Relaxed crystal structures

Cu12Sb3AsS16 (Amm2), relaxed in r2SCAN:
{"group": "Amm2", "cell": {"a": 15.115, "b": 7.553, "c": 10.681}, "sites": [["Cu", "2a", 0, 0, 0.0002], ["Cu", "2b", 0.5, 0, 0], ["Cu", "4c", 0.2559, 0, 0.4985], ["Cu", "8f", 0.1261, 0.2489, 0.2496], ["Cu", "8f", 0.379, 0.2481, 0.2489], ["Sb", "2a", 0, 0, 0.4998], ["Sb", "4c", 0.2506, 0, 0.9996], ["As", "2b", 0.5, 0, 0.4979], ["S", "4c", 0.1194, 0, 0.8684], ["S", "4c", 0.1332, 0, 0.37], ["S", "4c", 0.3783, 0, 0.3711], ["S", "4c", 0.3809, 0, 0.8673], ["S", "4d", 0, 0.2384, 0.1327], ["S", "4e", 0.5, 0.2515, 0.1215], ["S", "8f", 0.2521, 0.2392, 0.6321]]}

K3Cu3W2S7 (P21), relaxed in r2SCAN:
{"group": "P2_1", "cell": {"a": 22.348, "b": 5.456, "c": 6.353, "beta": 92.64}, "sites": [["Cu", "2a", 0, -0.0008, 0], ["Cu", "2a", 0.2325, 0, 0.5414], ["Cu", "2a", 0.2325, 0.4984, 0.5417], ["K", "2a", 0.0729, 0.7492, 0.4705], ["K", "2a", 0.1589, 0.2493, -0.0122], ["K", "2a", 0.2983, 0.7494, 0.098], ["S", "2a", 0.0379, 0.2492, 0.2293], ["S", "2a", 0.193, 0.7493, 0.7548], ["S", "2a", 0.2709, 0.2493, 0.3262], ["S", "2a", 0.43, 0.0847, 0.1139], ["S", "2a", 0.4295, 0.0843, 0.6131], ["S", "2a", 0.4297, 0.5845, 0.3644], ["S", "2a", 0.43, 0.5847, 0.8631], ["W", "2a", 0.5002, 0.7499, 0.126], ["W", "2a", 0.5002, 0.7516, 0.6241]]}

Rb3Cu3W2S7 (P21), relaxed in r2SCAN:
{"group": "P2_1", "cell": {"a": 24.028, "b": 5.479, "c": 6.357, "beta": 92.96}, "sites": [["Cu", "2a", 0, 0, 0], ["Cu", "2a", 0.2372, 0.0008, 0.5491], ["Cu", "2a", 0.2373, 0.4993, 0.5493], ["Rb", "2a", 0.0724, 0.75, 0.4923], ["Rb", "2a", 0.1649, 0.2501, 1.0148], ["Rb", "2a", 0.3056, 0.7502, 0.0862], ["S", "2a", 0.0402, 0.25, 0.2171], ["S", "2a", 0.1961, 0.7501, 0.7479], ["S", "2a", 0.2788, 0.2501, 0.3523], ["S", "2a", 0.435, 0.0842, 0.1126], ["S", "2a", 0.4346, 0.0838, 0.6118], ["S", "2a", 0.4347, 0.5839, 0.363], ["S", "2a", 0.4351, 0.5839, 0.8616], ["W", "2a", 0.5001, 0.7495, 0.126], ["W", "2a", 0.5002, 0.7513, 0.624]]}

K3Cu3Mo2S7 (P21), relaxed in r2SCAN:
{"group": "P2_1", "cell": {"a": 22.288, "b": 5.458, "c": 6.372, "beta": 92.65}, "sites": [["Cu", "2a", 0, -0.0007, 0], ["Cu", "2a", 0.2321, 0, 0.5411], ["Cu", "2a", 0.2322, 0.4985, 0.5414], ["K", "2a", 0.0733, 0.7493, 0.4694], ["K", "2a", 0.1586, 0.2494, 0.9863], ["K", "2a", 0.3, 0.7495, 0.0985], ["S", "2a", 0.0375, 0.2493, 0.2295], ["S", "2a", 0.1934, 0.7494, 0.756], ["S", "2a", 0.2697, 0.2494, 0.3248], ["S", "2a", 0.4302, 0.0852, 0.1139], ["S", "2a", 0.4297, 0.0846, 0.6132], ["S", "2a", 0.43, 0.585, 0.3646], ["S", "2a", 0.4302, 0.5851, 0.8631], ["Mo", "2a", 0.5001, 0.7503, 0.126], ["Mo", "2a", 0.5002, 0.7519, 0.6242]]}

K4Cu3NiS5 (Pm), relaxed in r2SCAN:
{"group": "Pm", "cell": {"a": 10.775, "b": 5.156, "c": 13.269, "beta": 89.83}, "sites": [["Ni", "2c", 0, 0.2451, 0], ["Cu", "2c", 0.005, 0.25, 0.5006], ["Cu", "2c", 0.4969, 0.25, 0.2543], ["Cu", "2c", 0.5132, 0.2499, 0.7471], ["S", "1a", 0.0938, 0, 0.1139], ["S", "1a", 0.0887, 0, 0.8877], ["S", "1b", 0.9212, 0.5, 0.1128], ["S", "1b", 0.9129, 0.5, 0.8864], ["S", "1a", 0.0957, 0, 0.6054], ["S", "1b", 0.9145, 0.5, 0.3956], ["S", "1b", 0.4167, 0.5, 0.3661], ["S", "1b", 0.432, 0.5, 0.8576], ["S", "1a", 0.578, 0, 0.1438], ["S", "1a", 0.5933, 0, 0.6353], ["K", "1b", 0.1571, 0.5, 0.2506], ["K", "1b", 0.1624, 0.5, 0.7497], ["K", "1a", 0.8472, 0, 0.2518], ["K", "1a", 0.8531, 0, 0.7508], ["K", "1a", 0.3519, 0, 0.4937], ["K", "1a", 0.3508, 0, 0.9868], ["K", "1b", 0.6584, 0.5, 0.0144], ["K", "1b", 0.6584, 0.5, 0.5078]]}

Rb9Cu9W2S13 (P21), relaxed in r2SCAN:
{"group": "P2_1", "cell": {"a": 58.267, "b": 5.442, "c": 6.369, "beta": 91.84}, "sites": [["Cu", "2a", 0, 0.0007, 0], ["Cu", "2a", 0.0977, 0.0005, 0.5287], ["Cu", "2a", 0.0977, 0.5005, 0.5287], ["Cu", "2a", 0.1954, 0, 0.057], ["Cu", "2a", 0.1954, 0.5, 0.057], ["Cu", "2a", 0.2932, -0.0008, 0.5866], ["Cu", "2a", 0.2932, 0.4992, 0.5866], ["Cu", "2a", 0.3912, -0.001, 0.1121], ["Cu", "2a", 0.3912, 0.4976, 0.1119], ["Rb", "2a", 0.03, 0.7507, 0.4888], ["Rb", "2a", 0.0677, 0.2505, 0.9999], ["Rb", "2a", 0.1278, 0.7505, 0.0574], ["Rb", "2a", 0.1655, 0.2501, 0.5682], ["Rb", "2a", 0.2255, 0.7499, 0.546], ["Rb", "2a", 0.2633, 0.2493, 0.058], ["Rb", "2a", 0.3232, 0.7492, 0.1146], ["Rb", "2a", 0.3614, 0.2484, 0.6208], ["Rb", "2a", 0.4197, 0.7483, 0.5993], ["S", "2a", 0.0165, 0.2507, 0.2153], ["S", "2a", 0.0812, 0.7505, 0.7342], ["S", "2a", 0.1143, 0.2505, 0.3231], ["S", "2a", 0.1789, 0.75, 0.8418], ["S", "2a", 0.212, 0.25, 0.2722], ["S", "2a", 0.2766, 0.7493, 0.7917], ["S", "2a", 0.3098, 0.2492, 0.3816], ["S", "2a", 0.3742, 0.7483, 0.8995], ["S", "2a", 0.4084, 0.2483, 0.3223], ["S", "2a", 0.473, 0.084, 0.117], ["S", "2a", 0.4731, 0.0841, 0.6172], ["S", "2a", 0.4732, 0.5841, 0.3668], ["S", "2a", 0.4731, 0.584, 0.8674], ["W", "2a", 0.5, 0.7503, 0.1246], ["W", "2a", 0.5001, 0.7496, 0.6255]]}

K3Cu3W2S7 (P21), relaxed in r2SCAN:
{"group": "P2_1", "cell": {"a": 44.371, "b": 6.356, "c": 5.456, "beta": 91.11}, "sites": [["Cu", "2a", 0.0582, 0.5, 0.0091], ["Cu", "2a", 0.0582, 0.5, 0.5091], ["Cu", "2a", 0.1746, -0.0001, 0.0274], ["Cu", "2a", 0.1746, -0.0001, 0.5274], ["Cu", "2a", 0.2915, 0.5035, 0.0466], ["Cu", "2a", 0.2916, 0.5038, 0.5449], ["K", "2a", 0.0216, 0.9585, 0.2534], ["K", "2a", 0.0949, 0.0415, 0.7649], ["K", "2a", 0.138, 0.5416, 0.2716], ["K", "2a", 0.2113, 0.4585, 0.7832], ["K", "2a", 0.2545, 0.9618, 0.29], ["K", "2a", 0.3247, 0.0496, 0.8014], ["S", "2a", 0.0391, 0.7229, 0.7561], ["S", "2a", 0.0773, 0.2771, 0.2621], ["S", "2a", 0.1555, 0.7769, 0.7744], ["S", "2a", 0.1937, 0.223, 0.2804], ["S", "2a", 0.2717, 0.7235, 0.7927], ["S", "2a", 0.3109, 0.2821, 0.2989], ["S", "2a", 0.3909, 0.0417, 0.1503], ["S", "2a", 0.3907, 0.5414, 0.1501], ["S", "2a", 0.3909, 0.2921, 0.6499], ["S", "2a", 0.391, 0.7912, 0.6499], ["S", "2a", 0.4615, 0.0418, 0.1614], ["S", "2a", 0.4616, 0.5413, 0.1613], ["S", "2a", 0.4615, 0.2918, 0.6609], ["S", "2a", 0.4615, 0.7914, 0.6611], ["W", "2a", 0.4263, 0.0419, 0.8218], ["W", "2a", 0.4262, 0.5413, 0.8229], ["W", "2a", 0.4261, 0.2921, 0.3216], ["W", "2a", 0.4262, 0.791, 0.321]]}

K3Cu3W2S7 (P21), relaxed in r2SCAN:
{"group": "P2_1", "cell": {"a": 22.735, "b": 5.467, "c": 6.367, "beta": 87.86}, "sites": [["Cu", "2a", 0, 0, 0], ["Cu", "2a", 0.2366, 0.001, 0.4553], ["Cu", "2a", 0.2367, 0.4984, 0.4551], ["K", "2a", 0.0723, 0.75, 0.4419], ["K", "2a", 0.1636, 0.2498, 1.0134], ["K", "2a", 0.3024, 0.7498, 0.895], ["S", "2a", 0.0343, 0.25, 0.2226], ["S", "2a", 0.2006, 0.7498, 0.2364], ["S", "2a", 0.2721, 0.2498, 0.6758], ["S", "2a", 0.4309, 0.083, 0.3847], ["S", "2a", 0.4313, 0.0835, 0.8839], ["S", "2a", 0.4314, 0.5833, 0.1347], ["S", "2a", 0.4311, 0.5831, 0.6334], ["W", "2a", 0.5002, 0.7503, 0.3758], ["W", "2a", 0.5001, 0.7487, 0.874]]}
